Relaxed point defects in PbS (Cmcm)

Each is one defect in a periodic cell, named by the atoms that it adds and removes. Nearby atoms may have rearranged, and its site needn't be the most stable one. Unless it was free, the lattice is the bulk crystal's, which may come from another functional.

One interstitial Se atom (Pb24S24Se, charge -2), relaxed in r2SCAN+rVV10:
49
Lattice="0 -11.7337 0 -6.1959 -5.8668 8.5164 -6.1959 -5.8668 -8.5164" pbc="T T T"
Pb -6.093 -16.153 -7.416
S -6.088 -13.488 -7.295
S -6.41 -10.242 -5.849
Pb -6.204 -7.47 -5.484
Pb -4.171 -13.132 -5.378
S -8.219 -15.856 -5.321
Pb -8.223 -13.16 -5.305
S -4.183 -4.022 -5.213
S -5.438 -8.866 -3.346
S -8.386 -19.208 -3.154
Pb -6.181 -16.076 -3.213
S -6.257 -13.296 -3.17
Pb -7.761 -10.197 -3.227
Pb -3.545 -10.729 -3.123
Se -3.601 -6.649 -3.047
S -4.215 -15.635 -1.227
Pb -10.215 -19.116 -1.067
S -8.24 -15.846 -1.07
Pb -8.245 -13.153 -1.097
S -1.915 -9.97 -1.052
Pb -6.092 -7.44 -1.147
S -10.262 -10.055 -0.988
Pb -1.819 -7.271 -1.001
Pb -4.2 -13.05 -0.93
S -6.301 -10.132 -0.662
S -2.113 -13.427 0.949
Pb -2.188 -4.403 0.894
Pb -10.315 -16.133 0.998
Pb -6.108 -16.083 0.971
S -6.139 -13.403 1.029
S -4.06 -7.481 1.017
Pb -4.069 -10.153 1.129
S -8.25 -19.267 1.174
S -10.262 -13.454 1.177
Pb -8.241 -10.244 1.178
S -4.095 -4.151 3.098
Pb -8.191 -13.172 3.206
Pb -4.069 -13.211 3.204
S -6.094 -9.989 3.199
Pb -6.161 -7.29 3.166
S -8.186 -15.852 3.256
Pb -5.922 -16.083 5.314
S -6.047 -13.395 5.336
Pb -4.062 -10.216 5.326
Pb -8.248 -10.063 5.292
S -8.049 -18.997 5.367
S -4.091 -7.518 5.356
S -6.122 -10.037 7.416
Pb -6.172 -7.337 7.432

One interstitial Se atom (Pb24S24Se), loosely relaxed in r2SCAN+rVV10:
49
Lattice="0 -11.7337 0 -6.1959 -5.8668 8.5164 -6.1959 -5.8668 -8.5164" pbc="T T T"
Se -6.231 -13.896 -7.965
Pb -6.241 -16.571 -7.342
S -6.14 -12.113 -6.633
S -8.241 -16.021 -5.396
S -4.174 -4.257 -5.375
S -6.203 -9.843 -5.296
Pb -8.392 -13.319 -5.224
Pb -3.981 -13.3 -5.166
Pb -6.153 -7.265 -5.194
S -8.242 -19.328 -3.23
S -6.202 -13.434 -3.187
Pb -8.236 -10.29 -3.201
Pb -4.163 -10.293 -3.211
S -4.159 -7.594 -3.241
Pb -6.19 -16.093 -3.137
Pb -10.237 -19.082 -1.182
S -10.268 -10.066 -1.187
S -2.129 -10.078 -1.169
Pb -2.205 -7.364 -1.171
S -8.276 -15.925 -1.114
S -6.207 -10.066 -1.106
S -4.127 -4.189 -1.11
Pb -8.224 -13.229 -1.045
Pb -4.108 -13.233 -1.036
Pb -6.217 -7.392 -1.034
S -8.291 -19.282 1.04
Pb -10.261 -16.013 1.05
S -6.191 -13.45 1.048
S -2.057 -13.311 1.043
Pb -4.127 -10.26 1.042
Pb -8.351 -10.246 1.028
S -4.14 -7.566 1.033
Pb -6.175 -16.128 1.096
S -10.31 -13.275 1.06
Pb -2.089 -4.3 1.061
S -6.214 -10.06 3.145
S -8.255 -15.931 3.162
Pb -4.105 -13.251 3.199
Pb -8.246 -13.233 3.179
Pb -6.205 -7.389 3.179
S -4.128 -4.217 3.151
Pb -6.198 -16.112 5.345
S -6.197 -13.434 5.266
Pb -8.227 -10.285 5.332
Pb -4.169 -10.264 5.33
S -4.162 -7.575 5.348
S -8.184 -19.335 5.389
S -6.195 -10.078 7.393
Pb -6.166 -7.406 7.429

One interstitial Se atom (Pb24S24Se, charge +2), relaxed in r2SCAN+rVV10:
49
Lattice="0 -11.7337 0 -6.1959 -5.8668 8.5164 -6.1959 -5.8668 -8.5164" pbc="T T T"
Pb -6.275 -16.159 -7.476
S -6.251 -13.455 -7.487
Pb -4.355 -13.392 -5.441
S -8.271 -15.908 -5.341
Pb -8.267 -13.216 -5.323
S -6.165 -10.094 -5.297
Pb -6.204 -7.386 -5.325
S -4.131 -4.323 -5.331
S -8.28 -19.296 -3.186
Pb -6.21 -16.125 -3.197
S -6.173 -13.414 -3.195
Pb -8.317 -10.255 -3.207
S -4.111 -7.578 -3.222
Pb -4.373 -10.196 -3.065
S -2.123 -13.676 -2.886
Pb -10.319 -19.049 -1.061
S -8.273 -15.917 -1.097
S -6.242 -10.061 -1.068
S -2.092 -10.054 -1.063
Pb -2.076 -7.388 -1.09
Pb -6.323 -7.347 -1.067
S -4.121 -4.225 -1.088
Pb -4.189 -13.262 -1.015
Pb -8.273 -13.232 -1.044
S -10.311 -10.018 -1.048
Pb -10.345 -16.132 1.04
Pb -6.155 -16.069 0.999
Pb -2.069 -4.364 1.031
S -8.277 -19.278 1.05
S -10.337 -13.432 1.06
S -6.222 -13.373 1.074
S -2.077 -13.413 1.094
Pb -4.069 -10.254 1.064
Pb -8.306 -10.214 1.075
S -4.119 -7.544 1.062
S -8.198 -15.663 2.897
Pb -6.003 -7.406 3.052
Pb -4.141 -13.212 3.185
Pb -8.364 -13.048 3.163
S -6.245 -10.028 3.205
S -4.174 -4.188 3.187
Se -8.293 -17.615 4.265
S -6.223 -13.263 5.331
Pb -8.185 -10.429 5.336
Pb -4.154 -10.217 5.323
S -4.187 -7.509 5.291
Pb -6.033 -15.931 5.417
S -6.2 -10.031 7.456
Pb -6.185 -7.329 7.481

One interstitial Se atom (Pb24S24Se, charge +4), loosely relaxed in r2SCAN+rVV10:
49
Lattice="0 -11.7337 0 -6.1959 -5.8668 8.5164 -6.1959 -5.8668 -8.5164" pbc="T T T"
Pb -6.145 -16.044 -7.365
S -6.12 -13.339 -7.366
Pb -3.996 -13.285 -5.377
S -6.212 -10.003 -5.352
S -4.103 -4.212 -5.353
S -8.273 -15.845 -5.276
Pb -8.264 -13.152 -5.286
Pb -6.178 -7.31 -5.331
Pb -4.703 -10.753 -3.284
S -8.259 -19.175 -3.183
Pb -6.23 -16.061 -3.191
S -6.151 -13.311 -3.183
Pb -8.261 -10.095 -3.21
S -3.799 -7.795 -3.154
Pb -10.332 -19.09 -1.051
S -8.259 -15.827 -1.141
Pb -8.238 -13.135 -1.101
S -6.183 -10.071 -1.109
S -10.324 -10.044 -1.092
Pb -6.17 -7.385 -1.056
S -4.086 -4.236 -1.069
Pb -4.092 -13.306 -1.044
S -2.072 -9.838 -0.807
Pb -2.059 -7.066 -0.604
S -8.252 -19.263 0.901
Pb -10.332 -16.075 0.979
Pb -6.213 -16.118 1.005
S -10.421 -13.376 0.993
S -6.12 -13.412 1.008
Pb -8.256 -10.22 1.049
S -4.189 -7.506 1.146
Pb -2.076 -4.228 1.079
Pb -4.167 -10.219 1.153
S -2.07 -13.273 1.258
Pb -8.269 -13.118 2.784
S -8.278 -15.837 2.917
Pb -4.147 -13.19 3.194
S -6.233 -10.106 3.151
Pb -6.282 -7.451 3.173
S -4.14 -4.147 3.18
S -8.263 -19.287 5.309
Pb -5.613 -16.62 5.294
S -6.537 -13.659 5.344
Pb -8.268 -10.266 5.316
Pb -4.089 -10.194 5.342
S -4.172 -7.437 5.328
Se -8.259 -15.116 5.445
S -6.269 -10.075 7.433
Pb -6.279 -7.413 7.489

One interstitial Se atom (Pb24S24Se, charge -1, atomic moments summing to 0.6 μB), loosely relaxed in r2SCAN+rVV10:
49
Lattice="0 -11.7337 0 -6.1959 -5.8668 8.5164 -6.1959 -5.8668 -8.5164" pbc="T T T"
Pb -6.081 -16.108 -7.437
S -6.081 -13.449 -7.328
S -6.381 -10.195 -5.747
Pb -6.256 -7.422 -5.558
Pb -4.173 -13.188 -5.361
S -8.206 -15.857 -5.344
Pb -8.216 -13.165 -5.29
S -4.153 -4.077 -5.263
S -5.189 -8.628 -3.417
S -8.341 -19.157 -3.168
Pb -6.165 -16.108 -3.211
S -6.226 -13.331 -3.179
Pb -7.811 -10.094 -3.216
Pb -3.649 -10.728 -3.13
Se -3.698 -6.675 -2.986
S -4.21 -15.701 -1.166
Pb -10.225 -19.101 -1.071
S -8.233 -15.854 -1.066
Pb -8.242 -13.163 -1.107
S -1.974 -9.976 -1.078
S -10.229 -10.044 -1.045
Pb -6.173 -7.453 -1.018
Pb -1.832 -7.288 -0.973
Pb -4.217 -13.111 -0.942
S -6.255 -10.146 -0.759
Pb -2.141 -4.411 0.93
Pb -10.298 -16.115 1.035
Pb -6.097 -16.067 1.001
S -2.111 -13.44 0.952
S -4.081 -7.49 1.05
S -8.227 -19.286 1.135
S -10.281 -13.43 1.13
S -6.169 -13.387 1.074
Pb -8.214 -10.267 1.136
Pb -4.044 -10.168 1.112
S -4.07 -4.145 3.145
Pb -8.204 -13.204 3.202
Pb -4.095 -13.204 3.207
S -6.112 -9.999 3.194
Pb -6.159 -7.306 3.181
S -8.217 -15.882 3.268
Pb -5.945 -16.065 5.317
S -6.079 -13.384 5.33
Pb -4.053 -10.216 5.323
Pb -8.18 -10.087 5.283
S -4.086 -7.519 5.347
S -8.134 -19.105 5.363
S -6.125 -10.033 7.42
Pb -6.177 -7.339 7.422

One interstitial Se atom (Pb24S24Se, charge +1, atomic moments summing to 0.7 μB), relaxed in r2SCAN+rVV10:
49
Lattice="0 -11.7337 0 -6.1959 -5.8668 8.5164 -6.1959 -5.8668 -8.5164" pbc="T T T"
Pb -6.26 -16.16 -7.482
S -6.253 -13.458 -7.498
Pb -4.342 -13.382 -5.435
S -8.269 -15.904 -5.347
Pb -8.261 -13.218 -5.323
S -6.208 -10.067 -5.322
Pb -6.219 -7.362 -5.327
S -4.133 -4.319 -5.329
S -8.285 -19.296 -3.18
Pb -6.191 -16.107 -3.184
S -6.197 -13.404 -3.19
Pb -8.303 -10.248 -3.205
S -4.127 -7.487 -3.215
Pb -4.358 -10.144 -3.105
Pb -10.315 -19.044 -1.052
S -8.281 -15.923 -1.083
S -6.238 -10.048 -1.052
Pb -2.074 -7.382 -1.068
Pb -6.297 -7.341 -1.06
S -4.152 -4.179 -1.071
Pb -8.267 -13.243 -1.046
Pb -4.184 -13.219 -1.025
S -10.31 -10.012 -1.039
S -2.084 -10.044 -1.046
S -8.278 -19.288 1.035
Pb -6.178 -16.113 1.024
Pb -4.075 -10.255 1.047
S -4.116 -7.547 1.042
Pb -2.081 -4.354 1.03
Pb -10.346 -16.119 1.055
S -10.352 -13.426 1.064
S -6.204 -13.42 1.063
S -2.077 -13.407 1.076
Pb -8.293 -10.217 1.054
S -8.238 -15.638 2.936
Pb -6.007 -7.459 3.084
Pb -4.162 -13.221 3.174
Pb -8.344 -13.025 3.15
S -6.234 -10.109 3.203
S -4.153 -4.192 3.182
Se -8.284 -17.637 4.274
S -6.22 -13.268 5.324
Pb -8.213 -10.46 5.341
Pb -4.143 -10.238 5.319
S -4.151 -7.534 5.31
Pb -6.038 -15.943 5.405
S -8.303 -19.581 5.614
S -6.192 -10.043 7.45
Pb -6.19 -7.35 7.46

One interstitial Se atom (Pb24S24Se, charge +3, atomic moments summing to 0.7 μB), loosely relaxed in r2SCAN+rVV10:
49
Lattice="0 -11.7337 0 -6.1959 -5.8668 8.5164 -6.1959 -5.8668 -8.5164" pbc="T T T"
S -6.218 -13.363 -7.456
Pb -6.172 -16.043 -7.418
S -8.282 -15.932 -5.359
S -4.153 -4.197 -5.379
Pb -8.265 -13.233 -5.301
Pb -4.203 -13.216 -5.328
S -6.171 -9.967 -5.334
Pb -6.239 -7.247 -5.282
S -8.277 -19.21 -3.181
Pb -6.171 -16.092 -3.187
S -6.194 -13.405 -3.193
Pb -4.302 -10.184 -3.23
Pb -8.099 -10.135 -3.202
S -4.161 -7.479 -3.142
S -8.271 -15.942 -1.091
Pb -8.24 -13.249 -1.126
Pb -4.198 -13.237 -1.092
S -10.318 -10.031 -1.138
S -6.202 -10.014 -1.081
S -2.025 -9.821 -1.05
Pb -6.304 -7.31 -1.066
S -4.128 -4.213 -1.061
Pb -10.378 -19.088 -0.966
Pb -2.423 -6.994 -0.795
Pb -10.337 -16.078 0.989
S -10.387 -13.378 1.011
Pb -8.284 -10.309 0.998
S -8.309 -19.349 1.062
Pb -6.219 -16.118 1.085
S -6.2 -13.431 1.084
S -2.108 -13.329 1.107
Pb -4.212 -10.204 1.123
Pb -1.997 -4.265 1.139
S -4.225 -7.526 1.153
S -8.372 -15.922 3.031
Pb -8.465 -13.19 2.964
Pb -4.146 -13.206 3.144
S -6.213 -10.19 3.11
Pb -6.422 -7.54 3.117
S -4.118 -4.155 3.187
S -8.292 -19.272 5.321
Pb -4.038 -10.36 5.33
Pb -8.326 -10.236 5.294
S -4.043 -7.699 5.317
Pb -5.368 -5.271 5.267
Se -7.332 -14.998 5.483
S -6.294 -13.072 5.495
S -6.263 -10.089 7.411
Pb -6.338 -7.457 7.519

One interstitial Se atom (Pb24S24Se, charge +4), relaxed in HSE06:
49
Lattice="0 -11.7337 0 -6.1959 -5.8668 8.5164 -6.1959 -5.8668 -8.5164" pbc="T T T"
S -6.131 -13.34 -7.355
Pb -6.11 -16.016 -7.335
Pb -3.977 -13.278 -5.366
S -6.228 -10.005 -5.362
Pb -6.201 -7.336 -5.354
S -4.111 -4.19 -5.383
S -8.274 -15.843 -5.265
Pb -8.27 -13.168 -5.269
Pb -4.729 -10.744 -3.296
S -8.256 -19.183 -3.178
Pb -6.234 -16.041 -3.18
S -6.148 -13.306 -3.181
Pb -8.264 -10.09 -3.196
S -3.78 -7.801 -3.128
S -8.256 -15.827 -1.159
Pb -4.101 -13.324 -1.074
Pb -8.242 -13.15 -1.109
S -6.187 -10.066 -1.109
S -10.316 -10.035 -1.085
S -4.065 -4.227 -1.1
Pb -10.3 -19.097 -1.033
Pb -6.185 -7.397 -1.041
S -2.075 -9.817 -0.844
Pb -2.046 -7.041 -0.572
S -8.247 -19.28 0.907
Pb -10.31 -16.066 0.996
Pb -6.233 -16.114 1.024
S -10.435 -13.381 0.977
S -6.105 -13.418 0.987
Pb -8.256 -10.234 1.074
S -4.172 -7.51 1.143
Pb -2.079 -4.213 1.061
Pb -4.202 -10.196 1.181
S -2.071 -13.281 1.259
S -8.283 -15.862 2.837
Pb -8.264 -13.189 2.782
S -6.218 -10.084 3.127
Pb -4.122 -13.208 3.174
Pb -6.272 -7.444 3.196
S -4.136 -4.143 3.181
S -8.259 -19.302 5.266
Pb -5.613 -16.587 5.296
Pb -8.266 -10.26 5.335
Pb -4.088 -10.167 5.348
S -4.179 -7.437 5.328
S -6.566 -13.699 5.367
Se -8.286 -15.095 5.54
S -6.3 -10.066 7.409
Pb -6.258 -7.428 7.459

One interstitial Se atom (Pb24S24Se, charge +3, atomic moments summing to 0.7 μB), loosely relaxed in HSE06:
49
Lattice="0 -11.7337 0 -6.1959 -5.8668 8.5164 -6.1959 -5.8668 -8.5164" pbc="T T T"
S -6.221 -13.373 -7.453
Pb -6.17 -16.031 -7.398
S -8.289 -15.93 -5.355
S -4.155 -4.188 -5.381
Pb -8.268 -13.252 -5.298
Pb -4.198 -13.229 -5.328
S -6.174 -9.956 -5.332
Pb -6.233 -7.254 -5.272
S -8.271 -19.217 -3.18
Pb -6.174 -16.085 -3.184
S -6.192 -13.41 -3.184
Pb -4.299 -10.159 -3.243
Pb -8.089 -10.128 -3.196
S -4.159 -7.487 -3.142
S -8.279 -15.938 -1.104
Pb -8.246 -13.257 -1.121
Pb -4.195 -13.258 -1.092
S -10.305 -10.023 -1.12
S -6.201 -10.005 -1.091
S -2.002 -9.76 -1.11
Pb -6.297 -7.319 -1.087
S -4.131 -4.21 -1.072
Pb -10.382 -19.096 -0.965
Pb -2.433 -6.978 -0.799
Pb -10.333 -16.065 0.986
S -10.392 -13.384 1.016
Pb -8.272 -10.303 1.014
S -8.306 -19.361 1.059
Pb -6.234 -16.102 1.077
S -6.197 -13.434 1.087
S -2.108 -13.347 1.122
Pb -4.223 -10.192 1.143
S -4.219 -7.533 1.146
Pb -1.995 -4.265 1.132
S -8.402 -15.905 3.016
Pb -8.472 -13.209 2.956
Pb -4.146 -13.216 3.142
S -6.201 -10.179 3.098
Pb -6.43 -7.538 3.117
S -4.124 -4.152 3.183
S -8.285 -19.284 5.321
Pb -4.037 -10.351 5.331
Pb -8.333 -10.226 5.3
S -4.03 -7.71 5.315
Pb -5.324 -5.297 5.287
Se -7.315 -14.999 5.475
S -6.338 -13.081 5.532
S -6.274 -10.095 7.411
Pb -6.348 -7.478 7.524

One interstitial Se atom (Pb24S24Se, charge +2), relaxed in HSE06:
49
Lattice="0 -11.7337 0 -6.1959 -5.8668 8.5164 -6.1959 -5.8668 -8.5164" pbc="T T T"
Pb -6.272 -16.15 -7.467
S -6.262 -13.465 -7.49
Pb -4.364 -13.402 -5.452
S -8.271 -15.903 -5.342
Pb -8.265 -13.231 -5.316
S -6.151 -10.09 -5.288
Pb -6.203 -7.401 -5.332
S -4.132 -4.32 -5.341
S -8.28 -19.299 -3.184
Pb -6.207 -16.106 -3.197
S -6.174 -13.424 -3.199
Pb -8.31 -10.238 -3.212
S -4.098 -7.6 -3.228
Pb -4.365 -10.191 -3.071
S -2.132 -13.662 -2.883
Pb -10.314 -19.054 -1.066
S -8.275 -15.909 -1.11
S -6.221 -10.059 -1.089
S -2.092 -10.045 -1.051
Pb -6.325 -7.365 -1.076
Pb -2.073 -7.402 -1.103
S -4.117 -4.22 -1.092
Pb -4.2 -13.281 -1.005
Pb -8.271 -13.245 -1.04
S -10.303 -10.005 -1.047
S -8.268 -19.287 1.042
Pb -10.347 -16.112 1.027
Pb -6.157 -16.051 0.999
Pb -2.074 -4.352 1.026
S -10.329 -13.435 1.069
S -6.23 -13.377 1.083
S -2.076 -13.422 1.104
Pb -8.306 -10.197 1.089
Pb -4.057 -10.236 1.067
S -4.135 -7.542 1.082
S -8.207 -15.682 2.897
Pb -6.006 -7.411 3.054
Pb -4.144 -13.225 3.187
Pb -8.358 -13.066 3.165
S -6.257 -10.005 3.214
S -4.176 -4.175 3.19
Se -8.287 -17.621 4.271
S -6.223 -13.269 5.337
Pb -8.198 -10.417 5.331
Pb -4.155 -10.202 5.325
S -4.203 -7.514 5.279
Pb -6.019 -15.923 5.427
S -6.212 -10.027 7.443
Pb -6.183 -7.35 7.489

One interstitial Se atom (Pb24S24Se, charge +1, atomic moments summing to 0.7 μB), loosely relaxed in HSE06:
49
Lattice="0 -11.7337 0 -6.1959 -5.8668 8.5164 -6.1959 -5.8668 -8.5164" pbc="T T T"
Pb -6.262 -16.161 -7.471
S -6.262 -13.472 -7.502
Pb -4.346 -13.392 -5.448
S -8.271 -15.898 -5.344
Pb -8.266 -13.233 -5.321
S -6.204 -10.058 -5.319
Pb -6.213 -7.371 -5.333
S -4.137 -4.307 -5.328
S -8.282 -19.301 -3.183
Pb -6.186 -16.101 -3.18
S -6.2 -13.417 -3.191
Pb -8.302 -10.233 -3.207
S -4.13 -7.501 -3.218
Pb -4.353 -10.125 -3.103
Pb -10.311 -19.044 -1.063
S -8.277 -15.919 -1.093
S -6.231 -10.036 -1.059
Pb -2.077 -7.387 -1.087
Pb -6.296 -7.343 -1.072
S -4.143 -4.177 -1.083
Pb -8.272 -13.261 -1.043
Pb -4.195 -13.247 -1.008
S -10.31 -9.998 -1.039
S -2.082 -10.034 -1.041
S -8.273 -19.298 1.028
Pb -10.354 -16.091 1.037
Pb -6.172 -16.084 1.012
S -4.123 -7.56 1.047
Pb -2.083 -4.336 1.027
S -10.339 -13.424 1.08
S -6.218 -13.42 1.077
S -2.077 -13.411 1.087
Pb -4.068 -10.253 1.055
Pb -8.296 -10.21 1.069
S -8.241 -15.655 2.933
Pb -6.004 -7.469 3.078
Pb -4.167 -13.232 3.17
Pb -8.345 -13.039 3.163
S -6.234 -10.092 3.209
S -4.155 -4.18 3.181
Se -8.28 -17.642 4.282
S -6.214 -13.277 5.324
Pb -8.219 -10.459 5.331
Pb -4.144 -10.227 5.328
S -4.157 -7.541 5.306
Pb -6.034 -15.931 5.411
S -8.299 -19.571 5.619
S -6.205 -10.041 7.436
Pb -6.176 -7.374 7.481

One interstitial Se atom (Pb24S24Se), relaxed in HSE06:
49
Lattice="0 -11.7337 0 -6.1959 -5.8668 8.5164 -6.1959 -5.8668 -8.5164" pbc="T T T"
Se -6.255 -13.9 -7.998
Pb -6.226 -16.574 -7.292
S -6.136 -12.166 -6.654
S -8.245 -16.005 -5.398
S -4.175 -4.228 -5.386
S -6.201 -9.852 -5.316
Pb -8.392 -13.322 -5.216
Pb -3.977 -13.29 -5.155
Pb -6.157 -7.277 -5.208
S -4.18 -7.595 -3.259
S -8.237 -19.326 -3.24
S -6.201 -13.437 -3.185
Pb -8.233 -10.266 -3.191
Pb -4.155 -10.274 -3.201
Pb -6.194 -16.078 -3.132
Pb -10.23 -19.108 -1.195
S -10.27 -10.061 -1.186
S -2.127 -10.065 -1.171
Pb -2.227 -7.379 -1.198
S -8.28 -15.916 -1.112
S -6.2 -10.056 -1.11
S -4.123 -4.185 -1.112
Pb -8.229 -13.237 -1.038
Pb -4.106 -13.249 -1.028
Pb -6.22 -7.401 -1.033
S -8.288 -19.291 1.048
S -2.07 -13.324 1.046
Pb -8.342 -10.231 1.031
Pb -4.119 -10.249 1.039
S -4.143 -7.575 1.034
Pb -6.177 -16.117 1.098
Pb -10.271 -16 1.054
S -6.19 -13.455 1.051
S -10.297 -13.282 1.065
Pb -2.08 -4.291 1.068
S -6.207 -10.054 3.148
S -4.127 -4.208 3.148
S -8.255 -15.924 3.156
Pb -4.108 -13.262 3.19
Pb -8.249 -13.246 3.171
Pb -6.2 -7.403 3.179
Pb -6.198 -16.098 5.348
S -6.194 -13.441 5.268
Pb -8.214 -10.274 5.343
Pb -4.176 -10.257 5.346
S -4.161 -7.588 5.349
S -8.179 -19.344 5.396
S -6.2 -10.072 7.392
Pb -6.169 -7.41 7.443

One interstitial Se atom (Pb24S24Se, charge -1, atomic moments summing to 0.6 μB), relaxed in HSE06:
49
Lattice="0 -11.7337 0 -6.1959 -5.8668 8.5164 -6.1959 -5.8668 -8.5164" pbc="T T T"
Pb -6.074 -16.102 -7.426
S -6.081 -13.461 -7.324
S -6.372 -10.175 -5.734
Pb -6.257 -7.442 -5.562
Pb -4.171 -13.201 -5.365
S -8.209 -15.853 -5.349
Pb -8.214 -13.182 -5.29
S -4.162 -4.082 -5.253
S -5.198 -8.634 -3.388
S -8.332 -19.173 -3.162
Pb -6.163 -16.087 -3.206
S -6.239 -13.34 -3.183
Pb -7.819 -10.085 -3.213
Pb -3.631 -10.735 -3.13
Se -3.701 -6.675 -3.004
S -4.216 -15.711 -1.177
Pb -10.213 -19.11 -1.079
S -8.237 -15.85 -1.069
Pb -8.241 -13.179 -1.113
S -1.969 -9.964 -1.079
S -10.237 -10.035 -1.047
Pb -6.164 -7.456 -1.007
Pb -1.838 -7.289 -0.978
Pb -4.213 -13.127 -0.948
S -6.261 -10.126 -0.763
S -2.121 -13.446 0.939
Pb -2.134 -4.401 0.942
Pb -10.306 -16.101 1.029
Pb -6.094 -16.05 0.991
S -4.083 -7.502 1.047
S -8.228 -19.295 1.143
S -10.285 -13.436 1.141
S -6.159 -13.389 1.067
Pb -8.209 -10.255 1.13
Pb -4.049 -10.16 1.117
S -4.077 -4.139 3.138
Pb -8.198 -13.203 3.195
Pb -4.086 -13.216 3.214
S -6.119 -9.987 3.198
Pb -6.161 -7.309 3.179
S -8.226 -15.864 3.27
Pb -5.944 -16.06 5.315
S -6.074 -13.394 5.335
Pb -4.05 -10.201 5.326
Pb -8.181 -10.078 5.287
S -4.083 -7.528 5.347
S -8.124 -19.119 5.367
S -6.13 -10.022 7.413
Pb -6.181 -7.343 7.415

One interstitial Se atom (Pb24S24Se, charge -2), relaxed in HSE06:
49
Lattice="0 -11.7337 0 -6.1959 -5.8668 8.5164 -6.1959 -5.8668 -8.5164" pbc="T T T"
Pb -6.093 -16.134 -7.41
S -6.089 -13.487 -7.299
S -6.415 -10.23 -5.841
Pb -6.198 -7.499 -5.481
Pb -4.177 -13.145 -5.383
S -8.227 -15.849 -5.322
Pb -8.22 -13.174 -5.31
S -4.179 -4.024 -5.211
S -5.44 -8.878 -3.346
S -8.379 -19.226 -3.155
Pb -6.173 -16.059 -3.213
S -6.269 -13.306 -3.165
Pb -7.751 -10.181 -3.221
Pb -3.532 -10.724 -3.126
Se -3.599 -6.643 -3.051
S -4.208 -15.647 -1.229
Pb -6.081 -7.463 -1.155
Pb -10.209 -19.125 -1.079
S -8.244 -15.839 -1.072
Pb -8.243 -13.165 -1.098
S -1.907 -9.966 -1.054
S -10.267 -10.045 -0.982
Pb -1.828 -7.274 -1.013
Pb -4.202 -13.071 -0.928
S -6.307 -10.122 -0.665
S -2.117 -13.439 0.949
Pb -2.177 -4.393 0.901
Pb -10.327 -16.117 0.999
Pb -6.104 -16.06 0.97
S -6.136 -13.403 1.03
S -4.063 -7.489 1.015
Pb -4.081 -10.142 1.131
S -8.253 -19.273 1.178
S -10.264 -13.456 1.183
Pb -8.232 -10.228 1.172
S -4.093 -4.147 3.091
Pb -8.192 -13.177 3.214
Pb -4.067 -13.228 3.21
S -6.097 -9.977 3.201
Pb -6.169 -7.301 3.168
S -8.183 -15.846 3.256
Pb -5.919 -16.07 5.314
S -6.042 -13.403 5.34
Pb -4.069 -10.204 5.327
Pb -8.256 -10.056 5.296
S -8.049 -18.991 5.368
S -4.084 -7.527 5.357
S -6.121 -10.025 7.414
Pb -6.181 -7.344 7.421
